Relaxed structures: amorphous SiO2/HfO2 with an oxide layer of 75% Nb and 25% U

Each slab has the added oxide between SiO2 below and HfO2 above. Learned potentials melted, quenched and relaxed it. DFT then relaxed only its middle, for up to 12 steps.

A slab (Hf24Nb6O117Si24U2), relaxed in r2SCAN:
173
Lattice="10.5 0 0 0 10.5 0 0 0 30" pbc="T T F"
O 7.79 6.24 5.294
O 4.939 6.402 5.346
O 10.41 6.859 5.285
O 6.233 4.165 5.52
O 9.533 4.225 5.625
O 2.525 7.428 5.669
O 0.733 9.463 5.656
O 2.498 0.951 5.835
Si 6.339 5.727 5.85
O 10.414 1.648 5.941
O 7.831 2.153 5.916
Si 9.263 5.832 5.877
Si 0.988 7.881 6.005
O 5.089 1.95 6.079
Si 1.001 0.464 6.282
Si 6.422 2.822 6.387
Si 9.294 2.764 6.351
Si 3.802 6.824 6.462
Si 3.625 1.691 6.746
O 2.949 3.075 7.233
O 4.55 7.909 7.427
O 3.467 5.588 7.495
O 6.349 5.993 7.456
O 9.305 6.053 7.501
O 0.857 7.606 7.607
O 1.061 4.887 7.844
O 0.977 0.293 7.888
O 7.126 8.416 7.931
O 3.947 0.714 7.98
O 9.174 3.035 7.974
O 6.599 3.22 7.974
Si 2.572 4.368 8.107
Si 0.24 6.236 8.237
Si 5.906 7.375 8.162
O 9.079 9.995 8.62
O 6.504 0.295 8.725
Si 7.905 3.385 8.951
Si 7.565 9.588 8.95
Si 4.971 0.48 9.189
Si 0.085 10.437 9.19
O 2.937 4.193 9.648
O 5.382 7.143 9.668
O 0.072 6.295 9.812
O 7.864 4.699 9.904
O 4.445 9.626 9.879
O 10.43 1.325 10.036
O 7.958 2.169 10.056
O 4.908 1.744 10.21
O 0.813 9.346 10.165
Si 4.446 8.158 10.52
O 7.339 9.26 10.525
O 2.906 7.687 10.621
Si 9.156 1.65 10.989
Si 2.748 4.152 11.243
O 7.538 6.904 11.271
Si 1.635 8.499 11.299
Si 7.877 5.344 11.42
Si 0.247 5.942 11.384
O 1.33 4.774 11.629
Si 4.371 1.839 11.726
O 2.925 2.601 11.71
Si 6.94 8.294 11.755
O 5.287 8.224 11.94
O 9.016 0.321 11.963
O 3.913 5.011 12.019
O 9.389 5.364 11.994
O 0.698 7.368 12
O 4.447 0.349 12.311
O 9.243 2.633 12.319
O 6.832 4.769 12.504
O 2.296 9.351 12.491
O 5.278 2.66 12.789
O 7.54 8.734 13.21
Si 9.184 1.295 13.303
U 5.073 4.5 13.662
Nb 3.703 9.901 13.75
O 0.06 1.235 14.11
O 7.936 0.943 14.287
O 2.986 0.882 14.475
O 5.404 6.312 14.682
O 5.33 9.521 14.703
O 3.162 4.101 14.887
O 2.304 9.043 15.102
U 7.451 9.555 15.084
O 9.727 9.499 15.316
Hf 1.2 0.383 15.419
O 5.819 4.01 15.387
O 8.111 7.791 16.141
O 1.695 1.995 16.482
Nb 5.601 5.737 16.514
Nb 2.464 3.676 16.58
O 4.09 7.21 16.734
O 0.852 7.345 16.722
Nb 9.835 8.325 16.832
Nb 2.734 8.402 16.89
O 7.496 10.256 16.889
O 1.023 4.674 17.022
O 7.296 5.343 17.05
O 0.764 9.888 17.194
O 3.749 9.925 17.186
O 4.186 4.643 17.259
O 2.739 3.422 18.725
O 5.619 6.22 18.713
O 9.405 6.29 18.688
O 9.358 8.868 18.696
O 5.852 0.972 18.836
O 9.375 0.89 18.897
O 9.299 3.746 18.872
O 2.327 8.629 18.868
O 5.901 8.958 18.913
O 5.866 3.789 19.049
Hf 0.478 5.031 19.019
O 2.435 5.912 19.036
O 2.36 0.745 19.053
Hf 7.638 4.988 19.057
Hf 7.546 10.328 19.083
Hf 0.599 10.309 19.244
Hf 4.2 10.271 19.163
Nb 4.137 4.935 19.303
Hf 2.377 2.277 20.402
Hf 5.904 2.327 20.416
Hf 9.35 2.362 20.374
Hf 5.854 7.626 20.363
Hf 9.34 7.592 20.365
O 7.578 6.468 20.47
Hf 2.361 7.437 20.463
O 7.61 1.217 20.618
O 0.549 6.462 20.586
O 4.162 1.245 20.682
O 0.585 1.265 20.713
O 0.696 3.779 20.697
O 4.176 6.39 20.703
O 7.657 3.751 20.849
O 0.56 8.986 20.812
O 4.096 8.953 20.812
O 7.689 9.012 20.776
O 4.059 3.777 20.863
O 2.371 2.617 22.503
O 5.869 2.616 22.503
O 9.37 2.617 22.504
O 2.368 7.867 22.504
O 5.87 7.867 22.506
O 9.37 7.867 22.506
O 2.373 5.142 22.696
O 5.87 5.141 22.699
O 9.371 5.14 22.702
O 2.371 10.392 22.699
O 5.873 10.391 22.698
O 9.37 10.391 22.703
Hf 0.622 4.028 22.987
Hf 4.121 4.027 22.988
Hf 7.619 4.028 22.988
Hf 0.621 9.277 22.99
Hf 4.12 9.279 22.988
Hf 7.62 9.278 22.992
Hf 2.372 1.364 24.086
Hf 5.871 1.363 24.086
Hf 9.37 1.363 24.088
Hf 2.372 6.612 24.086
Hf 5.87 6.612 24.088
Hf 9.372 6.612 24.088
O 0.621 0.215 24.513
O 4.122 0.216 24.512
O 7.62 0.215 24.517
O 0.621 2.654 24.457
O 4.12 2.656 24.459
O 7.617 2.655 24.458
O 0.624 5.463 24.512
O 4.121 5.465 24.515
O 7.619 5.466 24.512
O 0.621 7.902 24.461
O 4.117 7.906 24.458
O 7.62 7.905 24.463

A slab (Hf24Nb6O117Si24U2), relaxed in r2SCAN:
173
Lattice="10.5 0 0 0 10.5 0 0 0 30" pbc="T T F"
O 7.074 5.351 5.242
O 8.519 3.264 5.312
O 4.987 6.878 5.401
O 9.658 9.838 5.433
O 0.181 1.954 5.581
O 0.359 4.674 5.593
O 10.15 7.222 5.604
O 5.812 2.971 5.68
O 3.707 4.437 5.716
O 2.232 6.563 5.671
O 7.643 7.976 5.682
Si 7.146 3.866 5.91
Si 6.57 6.749 5.892
Si 9.993 3.36 6.004
Si 3.713 6.039 6.064
Si 9.18 8.419 6.109
Si 0.029 0.477 6.232
Si 0.732 6.16 6.173
O 3.584 1.677 6.324
Si 4.358 3.107 6.413
O 1.559 10.446 6.441
Si 2.772 0.63 7.283
O 7.267 3.893 7.535
O 6.54 6.491 7.48
O 9.819 3.483 7.615
O 9.779 0.637 7.677
O 3.912 6.239 7.668
O 9.44 8.628 7.728
O 0.684 6.24 7.803
O 3.672 9.899 7.885
O 4.418 3.445 7.984
O 2.139 1.494 8.511
Si 8.556 4.02 8.489
Si 5.299 6.483 8.492
O 8.817 5.601 8.812
Si 9.726 9.904 8.753
O 6.2 10.233 8.871
Si 4.761 9.492 9.01
Si 10.339 6.121 9.213
O 5.072 7.932 9.168
O 0.754 9.825 9.303
Si 4.344 3.944 9.503
O 5.277 5.3 9.608
O 8.284 3.422 9.929
O 2.809 4.185 9.932
O 8.664 9.832 9.927
O 0.35 4.866 10.075
Si 7.15 10.31 10.21
O 0.083 7.387 10.256
U 1.839 0.542 10.449
O 4.059 10.001 10.439
O 0.825 2.34 10.476
O 4.884 2.776 10.471
O 7.265 1.309 10.652
Si 1.41 3.858 10.671
Si 7.896 2.653 11.276
O 6.381 9.435 11.341
O 2.779 1.311 11.737
Si 0.444 7.92 11.809
O 0.494 9.602 11.9
Si 4.965 10.017 11.905
Si 5.203 2.611 12.066
O 9.211 2.434 12.155
O 6.706 3.227 12.223
O 1.571 4.112 12.259
O 5.181 1.016 12.438
O 1.919 7.476 12.384
O 9.732 7.333 12.726
O 4.189 9.045 12.889
O 8.287 0.071 13.031
O 4.158 3.442 12.954
U 9.868 0.801 13.326
O 0.976 1.548 13.516
Nb 2.511 3.949 13.87
Nb 3.28 7.616 13.869
O 3.001 5.687 14.187
Si 9.175 6.871 14.192
O 9.205 5.246 14.374
O 7.613 7.297 14.364
O 4.986 7.264 14.822
O 0.927 4.068 14.977
O 2.254 8.464 15.045
O 9.216 2.609 15.095
O 3.052 2.544 15.173
Si 9.86 4.118 15.332
O 10.113 7.585 15.291
O 9.38 10.431 15.45
O 6.476 1.12 15.512
Si 6.459 7.064 15.498
O 1.257 0.543 16.093
Nb 8.137 1.255 16.176
Hf 0.521 9.108 16.18
O 6.766 5.631 16.252
Nb 2.482 1.735 16.709
O 6.65 8.166 16.697
O 9.603 4.525 16.928
O 3.867 0.396 17.014
O 7.398 2.848 17.136
Hf 5.602 1.479 17.489
O 4.081 2.921 17.644
O 1.324 3.094 17.58
O 7.468 0.232 17.697
Hf 7.611 4.776 17.802
O 1.782 9.012 17.785
O 9.722 9.035 17.752
Hf 7.737 8.721 18.191
O 8.29 6.616 18.617
Nb 0.447 4.32 18.693
O 0.252 6.206 18.826
O 9.722 0.966 18.914
Hf 3.441 9.591 18.948
O 5.242 0.173 19.016
O 2.095 0.715 18.989
O 5.872 5.384 18.987
O 2.429 4.996 19.144
O 6.037 2.703 19.242
Hf 4.299 4.136 19.218
Hf 0.386 9.783 19.274
O 9.087 3.915 19.421
O 4.055 7.721 19.509
O 6.691 8.462 19.85
O 9.529 8.43 20.243
O 0.748 3.104 20.291
Nb 9.313 6.633 20.337
O 1.864 8.688 20.258
Hf 2.32 6.729 20.423
Hf 5.786 6.855 20.447
Hf 9.339 1.981 20.467
Hf 5.625 1.364 20.605
Hf 2.208 1.761 20.683
O 3.916 2.844 20.671
O 7.569 0.951 20.992
O 4.049 5.709 21.047
O 3.827 0.281 21.055
O 0.44 0.576 21.084
O 0.482 5.886 21.131
O 7.599 5.938 21.063
O 2.247 1.699 22.706
O 5.752 1.696 22.705
O 9.249 1.699 22.709
O 2.246 6.95 22.707
O 5.751 6.946 22.703
O 9.252 6.947 22.703
O 2.25 4.42 22.902
O 5.75 4.419 22.895
O 9.251 4.419 22.904
O 2.249 9.671 22.904
O 5.751 9.668 22.898
O 9.249 9.67 22.899
Hf 0.498 0.286 23.191
Hf 4.001 0.283 23.188
Hf 7.5 0.285 23.189
Hf 0.501 5.535 23.191
Hf 4 5.534 23.187
Hf 7.501 5.533 23.185
Hf 2.25 2.947 24.291
Hf 5.75 2.948 24.288
Hf 9.249 2.948 24.295
Hf 2.249 8.198 24.292
Hf 5.75 8.196 24.288
Hf 9.249 8.197 24.289
O 0.5 1.653 24.666
O 3.999 1.651 24.66
O 7.5 1.653 24.665
O 0.5 4.096 24.718
O 4.001 4.093 24.714
O 7.496 4.096 24.715
O 0.498 6.903 24.665
O 4.002 6.9 24.661
O 7.501 6.902 24.658
O 0.497 9.345 24.716
O 4.001 9.342 24.715
O 7.499 9.344 24.716

A slab (Hf24Nb6O117Si24U2), relaxed in r2SCAN:
173
Lattice="10.5 0 0 0 10.5 0 0 0 30" pbc="T T F"
O 1.726 0.815 5.303
O 8.563 4.352 5.357
O 8.873 7.211 5.436
O 9.904 9.843 5.424
O 4.494 1.259 5.502
O 7.326 1.817 5.627
O 9.898 2.016 5.661
O 2.766 3.223 5.684
O 5.592 3.574 5.908
Si 0.227 0.651 5.965
Si 2.967 1.622 5.995
Si 8.563 2.838 6.042
Si 8.208 5.837 6.013
O 6.58 5.995 5.965
Si 5.797 2.002 6.17
O 1.761 5.754 6.189
Si 9.53 8.482 6.252
Si 2.728 4.519 6.638
Si 5.654 4.928 6.774
O 0.451 7.987 6.806
O 4.114 5.325 6.899
Si 1.43 6.865 7.34
O 8.553 8.902 7.465
O 0.432 0.506 7.581
O 2.876 1.287 7.589
O 8.64 5.703 7.583
O 5.712 1.647 7.741
O 8.455 3.114 7.656
O 2.737 7.598 7.97
O 2.188 3.916 8.053
O 6.353 4.644 8.22
Si 7.969 4.474 8.43
Si 1.719 0.686 8.564
O 0.811 6.047 8.592
O 2.716 9.913 8.739
O 6.681 10.021 8.883
Si 8.082 9.222 8.963
Si 6.046 0.976 9.149
Si 1.672 4.84 9.322
Si 2.812 8.462 9.323
O 7.135 1.94 9.795
O 9.12 10.172 9.812
O 4.252 8.033 9.882
O 8.374 4.277 9.959
O 7.958 7.96 9.989
O 1.307 0.952 10.076
O 4.796 0.821 10.196
O 2.947 5.397 10.195
O 0.769 4.009 10.365
O 1.723 8.674 10.572
Si 8.102 2.848 10.684
O 9.419 1.989 11.002
Si 1.522 10.213 11.159
Si 9.264 0.386 11.277
O 6.142 6.788 11.284
Si 4.825 7.706 11.335
Si 7.647 7.392 11.49
Si 4.481 0.267 11.685
Si 3.269 5.38 11.818
O 5.138 9.237 11.887
O 2.891 0.101 11.968
O 7.232 3.153 11.99
Si 0.79 3.908 12.005
O 8.836 6.44 11.965
O 0.132 10.303 11.993
O 4.463 4.367 12.215
O 3.735 6.915 12.236
O 7.985 0.247 12.252
O 1.343 2.475 12.501
O 1.864 5.032 12.527
O 9.854 4.239 12.652
O 5.335 1.009 12.844
O 7.407 8.336 12.813
Si 8.994 5.469 13.287
U 6.004 3.524 13.483
Nb 6.657 9.944 13.471
O 7.509 5.069 13.767
Nb 1.302 1.805 14.331
O 9.869 6.146 14.493
O 4.952 9.283 14.562
O 6.993 2.421 14.795
O 1.985 7.316 14.857
O 10.347 2.443 14.956
O 4.99 3.82 15.016
O 1.505 10.469 14.974
O 7.307 10.061 15.11
Nb 3.618 8.009 15.234
O 2.584 2.752 15.271
O 4.735 6.572 15.543
Nb 0.385 6.456 16.079
O 1.638 5.101 16.486
O 4.867 1.114 16.581
O 0.311 8.257 16.643
Hf 6.17 2.816 16.663
O 7.104 4.629 16.733
Nb 0.945 10.123 16.806
O 10.018 0.535 16.93
O 3.453 8.702 16.927
U 5.868 10.007 16.958
Hf 2.582 3.498 17.119
O 6.644 8.184 17.132
O 7.259 1.13 17.166
Hf 5.603 5.934 17.203
O 9.605 5.802 17.299
O 2.299 1.155 17.359
O 4.51 4.127 17.419
Hf 8.416 4.632 18.417
O 9.342 2.855 18.634
O 4.498 6.703 18.649
O 6.797 3.066 18.731
O 1.604 3.02 18.818
O 7.089 6.265 18.818
O 1.607 6.717 18.814
O 1.364 9.772 18.828
O 6.589 9.96 18.856
O 9.041 9.884 18.998
Hf 8.178 1.218 19.122
Hf 7.826 8.265 19.124
O 3.927 10.058 19.106
Nb 2.779 0.989 19.207
Hf 2.958 8.127 19.25
O 4.085 2.288 19.582
O 9.577 4.895 20.076
O 9.533 7.848 20.169
Hf 0.248 3.078 20.279
Hf 0.496 6.379 20.409
Hf 0.049 9.778 20.421
O 9.728 1.222 20.505
Hf 5.731 2.865 20.466
Hf 5.529 6.607 20.495
O 1.697 1.073 20.795
O 6.992 1.401 20.799
O 4 7.756 20.836
O 6.862 8.041 20.815
O 6.324 4.712 20.884
O 1.483 8.251 20.905
O 1.476 4.649 20.965
O 0.337 2.915 22.553
O 5.586 2.915 22.559
O 0.334 6.416 22.554
O 5.584 6.418 22.559
O 0.334 9.915 22.554
O 5.583 9.916 22.56
O 2.865 2.916 22.753
O 8.114 2.917 22.756
O 2.863 6.416 22.753
O 8.111 6.419 22.757
O 2.862 9.916 22.754
O 8.111 9.917 22.757
Hf 1.751 1.166 23.037
Hf 7 1.167 23.045
Hf 1.752 4.664 23.038
Hf 7.002 4.667 23.043
Hf 1.75 8.166 23.038
Hf 6.998 8.167 23.046
Hf 4.337 2.915 24.143
Hf 9.589 2.916 24.141
Hf 4.335 6.415 24.143
Hf 9.588 6.416 24.141
Hf 4.334 9.915 24.144
Hf 9.587 9.916 24.141
O 0.382 1.167 24.509
O 5.631 1.165 24.516
O 0.383 4.664 24.509
O 5.632 4.665 24.514
O 0.382 8.166 24.512
O 5.63 8.166 24.518
O 3.19 1.167 24.566
O 8.442 1.167 24.57
O 3.191 4.666 24.567
O 8.443 4.669 24.569
O 3.189 8.166 24.565
O 8.443 8.168 24.57

A slab (Hf24Nb6O117Si24U2), relaxed in r2SCAN:
173
Lattice="10.5 0 0 0 10.5 0 0 0 30" pbc="T T F"
O 9.453 1.031 5.331
O 2.692 1.472 5.344
O 0.976 9.902 5.323
O 9.105 8.671 5.53
O 3.424 9.337 5.516
O 3.265 4.152 5.566
O 4.354 6.725 5.589
O 8.498 3.562 5.713
Si 9.963 10.041 5.843
Si 2.359 10.477 5.938
O 0.69 3.065 5.962
O 5.934 4.643 6.001
Si 9.647 2.476 6.126
Si 2.338 2.895 6.094
O 8.193 6.123 6.057
Si 4.397 5.188 6.204
Si 4.208 8.184 6.336
Si 7.524 4.675 6.441
O 5.645 8.907 6.615
Si 8.807 7.499 6.663
O 10.143 7.243 7.526
O 9.979 10.101 7.465
O 2.252 0.192 7.571
O 9.347 2.107 7.689
O 2.799 2.696 7.65
O 3.351 7.867 7.689
O 7.481 0.161 7.817
O 3.961 5.355 7.773
O 7.769 8.031 7.77
Si 6.704 9.219 7.8
O 7.533 4.379 8.028
Si 9.003 0.622 8.246
Si 2.952 1.328 8.515
Si 3.072 6.487 8.525
O 1.5 6.109 8.658
O 4.458 0.77 8.779
Si 0.051 6.714 8.974
O 5.867 9.061 9.168
O 9.497 5.594 9.377
Si 8.25 4.6 9.464
Si 4.797 10.044 9.845
O 9.074 0.652 9.868
O 2.346 1.756 9.971
O 8.88 3.226 9.951
O 3.679 6.611 10.007
O 0.104 7.807 10.165
O 3.483 9.211 10.334
O 7.232 5.154 10.603
Si 8.711 1.913 10.833
Si 3.481 7.765 11.104
O 5.479 0.041 11.212
O 4.524 2.433 11.336
O 7.187 1.957 11.379
Si 2.899 2.295 11.413
Si 0.527 8.007 11.718
Si 5.732 1.495 11.853
O 2.087 7.536 11.886
O 9.694 2.052 12.101
O 2.372 3.687 12.063
O 4.715 7.689 12.115
O 0.597 9.613 12.069
Si 7.348 5.208 12.217
O 2.446 1.17 12.496
O 8.677 4.459 12.742
O 7.146 6.77 12.712
O 10.048 7.352 12.802
O 6.154 4.385 12.937
Si 9.397 3.112 13.319
Si 5.754 7.411 13.295
O 5.666 1.313 13.474
Nb 1.523 10.347 13.528
O 0.273 3.65 13.914
Nb 2.188 3.874 14.017
O 5.976 8.818 14.087
O 8.618 9.776 14.074
O 3.332 9.941 14.272
O 8.546 2.241 14.413
O 4.119 3.929 14.389
Si 5.464 4.744 14.358
O 5.15 6.35 14.354
O 0.348 0.787 14.521
Hf 9.502 8.121 14.586
O 1.028 8.706 14.668
O 1.981 5.485 14.967
U 5.13 10.488 14.956
O 2.274 2.448 15.161
Nb 8.946 0.644 15.446
O 8.348 6.735 15.548
O 6.463 4.493 15.653
O 7.125 0.228 16.285
O 9.722 9.443 16.313
O 5.026 1.41 16.357
O 9.867 1.573 16.782
Nb 7.407 5.724 16.784
Hf 1.19 9.039 16.754
O 4.833 9.502 16.807
Hf 1.345 2.05 16.888
Hf 1.777 5.81 16.9
O 2.792 7.702 16.87
O 2.077 0.225 16.989
O 6.025 6.986 17.105
O 0.219 7.094 17.125
O 0.78 4.064 17.191
Nb 5.958 0.399 17.845
O 3.32 2.865 17.794
O 8.741 4.935 17.836
O 3.673 5.543 18.019
Hf 4.439 7.66 17.97
O 6.248 4.928 18.605
Nb 4.543 3.858 18.655
O 5.733 2.105 18.849
O 7.622 0.353 18.852
O 8.093 7.387 18.867
O 1.059 8.876 18.857
O 0.956 2.216 18.953
O 1.17 5.746 18.995
O 5.678 9.19 18.988
Hf 10.332 3.993 19.085
Hf 10.197 7.297 19.189
O 8.803 2.954 19.823
O 3.368 0.345 19.921
O 3.499 7.507 19.881
U 7.428 8.997 20.123
Hf 7.446 5.491 20.222
O 9.423 5.638 20.221
O 3.648 3.931 20.299
O 9.311 8.943 20.335
Hf 2.217 1.933 20.418
Hf 7.217 2.061 20.376
Hf 2.257 9.255 20.411
Hf 2.457 5.755 20.489
O 6.411 3.823 20.941
O 1.116 3.916 20.876
O 6.473 7.179 20.884
O 6.472 0.245 21.022
O 1.08 0.349 20.998
O 1.098 7.316 20.955
O 2.3 2.063 22.572
O 7.551 2.062 22.574
O 2.3 5.556 22.57
O 7.549 5.559 22.575
O 2.298 9.062 22.568
O 7.547 9.06 22.573
O 5.022 2.058 22.762
O 10.272 2.065 22.769
O 5.021 5.554 22.767
O 10.27 5.561 22.766
O 5.02 9.056 22.765
O 10.27 9.062 22.768
Hf 0.886 0.313 23.054
Hf 6.137 0.308 23.055
Hf 0.889 3.813 23.056
Hf 6.14 3.807 23.055
Hf 0.884 7.31 23.052
Hf 6.136 7.306 23.056
Hf 3.554 2.056 24.156
Hf 8.803 2.062 24.159
Hf 3.551 5.554 24.156
Hf 8.802 5.559 24.159
Hf 3.549 9.056 24.153
Hf 8.799 9.059 24.158
O 2.256 0.308 24.527
O 7.505 0.31 24.53
O 2.259 3.811 24.532
O 7.508 3.81 24.532
O 2.255 7.311 24.523
O 7.504 7.313 24.53
O 4.698 0.307 24.577
O 9.947 0.312 24.58
O 4.701 3.803 24.581
O 9.951 3.813 24.585
O 4.696 7.304 24.58
O 9.947 7.309 24.581

A slab (Hf24Nb6O117Si24U2), relaxed in r2SCAN:
173
Lattice="10.5 0 0 0 10.5 0 0 0 30" pbc="T T F"
O 9.097 1.572 5.247
O 8.231 4.339 5.335
O 7.171 6.848 5.337
O 8.261 9.441 5.392
O 0.413 10.182 5.636
Si 9.341 0.075 5.898
Si 8.939 3.014 6.038
O 5.529 4.785 6.007
Si 7.1 5.345 6.017
Si 7.196 8.347 6.024
O 5.653 8.899 6.042
O 3.192 10.084 5.987
O 5.599 0.946 6.221
O 10.487 3.394 6.549
O 2.897 3.779 6.46
Si 4.717 10.113 6.607
Si 1.708 10.411 6.619
O 1.726 1.472 7.058
O 7.702 2.66 7.062
Si 1.526 3.075 7.123
Si 4.393 4.19 7.065
Si 6.295 1.896 7.359
O 9.164 0.213 7.515
O 7.541 5.536 7.577
O 7.702 8.119 7.554
O 5.116 2.912 7.761
O 1.435 9.415 7.876
O 4.487 10.1 8.216
O 4.138 5.215 8.298
Si 7.386 6.855 8.52
O 6.744 0.899 8.55
O 1.603 3.578 8.656
O 3.188 7.587 8.727
Si 8.28 0.438 8.836
O 5.848 6.997 9.019
Si 4.309 6.521 9.222
Si 2.129 8.739 9.192
O 9.024 1.616 9.685
O 8.469 6.654 9.679
O 8.121 9.682 9.845
Si 4.377 10.46 9.794
O 4.269 1.559 9.967
O 0.939 8.104 10.114
Si 1.407 3.947 10.196
O 1.072 5.523 10.22
O 2.939 9.773 10.152
O 5.597 9.847 10.668
O 4.061 6.259 10.808
O 0.108 3.281 10.891
O 2.811 3.612 10.929
Si 9.387 2.254 11.12
Si 0.796 6.83 11.094
Si 7.109 9.475 11.113
Si 4.049 2.586 11.2
Si 8.209 6.656 11.278
O 5.447 3.403 11.452
O 7.234 7.914 11.532
O 7.407 5.329 11.689
O 8.063 2.876 11.847
O 9.798 6.783 11.849
O 9.944 1.149 12.175
Si 6.825 3.891 12.211
O 1.913 6.844 12.283
Si 3.566 6.792 12.259
O 3.546 1.601 12.376
O 7.628 10.297 12.397
O 4.18 8.231 12.664
O 4.17 5.953 13.549
Nb 9.026 0.371 13.648
O 6.476 3.999 13.776
O 8.048 7.194 13.885
Si 3.65 1.541 13.984
O 9.82 9.325 14.1
O 4.929 0.533 14.224
O 3.822 3.062 14.465
Hf 4.843 7.87 14.507
U 9.707 7.073 14.557
O 2.356 0.816 14.683
O 7.571 0.825 14.804
O 9.27 5.005 14.949
O 10.136 1.538 14.975
Hf 5.008 4.595 14.998
Si 6.128 0.3 15.282
O 0.825 7.08 15.381
O 6.188 9.138 15.416
O 5.817 6.506 15.631
O 3.317 8.245 15.659
Nb 1.106 0.998 16.135
O 3.209 5.45 16.12
O 0.793 3.931 16.23
U 9.438 3.543 16.369
O 7.636 3.281 16.535
O 8.749 7.38 16.503
O 5.714 1.005 16.636
O 4.846 3.638 16.811
O 2.448 2.165 16.969
Nb 7.077 7.935 17.004
O 0.838 9.905 16.993
Nb 2.789 7.165 17.113
Nb 2.647 4.005 17.327
O 10.325 1.884 17.488
O 7.459 9.447 17.721
O 1.48 5.88 17.806
Nb 5.787 2.286 18.038
O 4.417 7.083 17.991
O 9.414 4.2 18.735
O 2.131 8.135 18.736
O 7.365 1.601 18.764
O 3.773 4.476 18.83
O 6.953 7.016 18.756
O 4.531 1.433 18.998
O 1.47 3.754 18.998
O 6.426 4.091 19.053
Hf 0.536 9.468 19.102
O 1.698 0.686 19.29
Hf 5.357 5.764 19.324
Hf 0.065 5.81 19.383
O 9.77 7.758 19.377
Hf 0.177 2.161 19.51
O 9.636 0.244 19.709
Hf 7.842 0.795 20.536
Hf 7.898 4.018 20.514
Hf 7.983 7.51 20.523
Hf 3.224 0.924 20.611
Hf 2.77 4.167 20.639
O 3.923 6.12 20.702
Hf 2.94 7.943 20.675
O 4.015 9.534 20.707
O 9.188 2.487 20.793
O 9.068 5.747 20.771
O 1.332 5.869 20.918
O 7.189 9.369 20.893
O 3.959 2.695 21.046
O 6.586 5.959 21.005
O 1.277 9.151 21
O 6.707 2.414 21.144
O 1.433 2.47 21.103
O 2.562 0.679 22.693
O 7.814 0.687 22.699
O 2.564 4.183 22.694
O 7.814 4.177 22.699
O 2.563 7.681 22.698
O 7.813 7.681 22.698
O 0.035 0.681 22.888
O 5.286 0.682 22.888
O 0.036 4.182 22.89
O 5.286 4.18 22.892
O 0.035 7.682 22.892
O 5.287 7.68 22.893
Hf 1.15 2.432 23.174
Hf 6.403 2.431 23.185
Hf 1.151 5.932 23.18
Hf 6.4 5.93 23.182
Hf 1.151 9.431 23.178
Hf 6.401 9.432 23.18
Hf 3.814 0.679 24.278
Hf 9.066 0.681 24.283
Hf 3.814 4.179 24.28
Hf 9.066 4.18 24.283
Hf 3.815 7.68 24.282
Hf 9.065 7.681 24.282
O 2.52 2.432 24.648
O 4.961 2.429 24.707
O 7.771 2.434 24.662
O 10.214 2.43 24.703
O 2.52 5.931 24.655
O 4.962 5.929 24.706
O 7.771 5.932 24.655
O 10.212 5.931 24.706
O 2.52 9.435 24.653
O 4.961 9.43 24.704
O 7.771 9.435 24.653
O 10.212 9.431 24.706
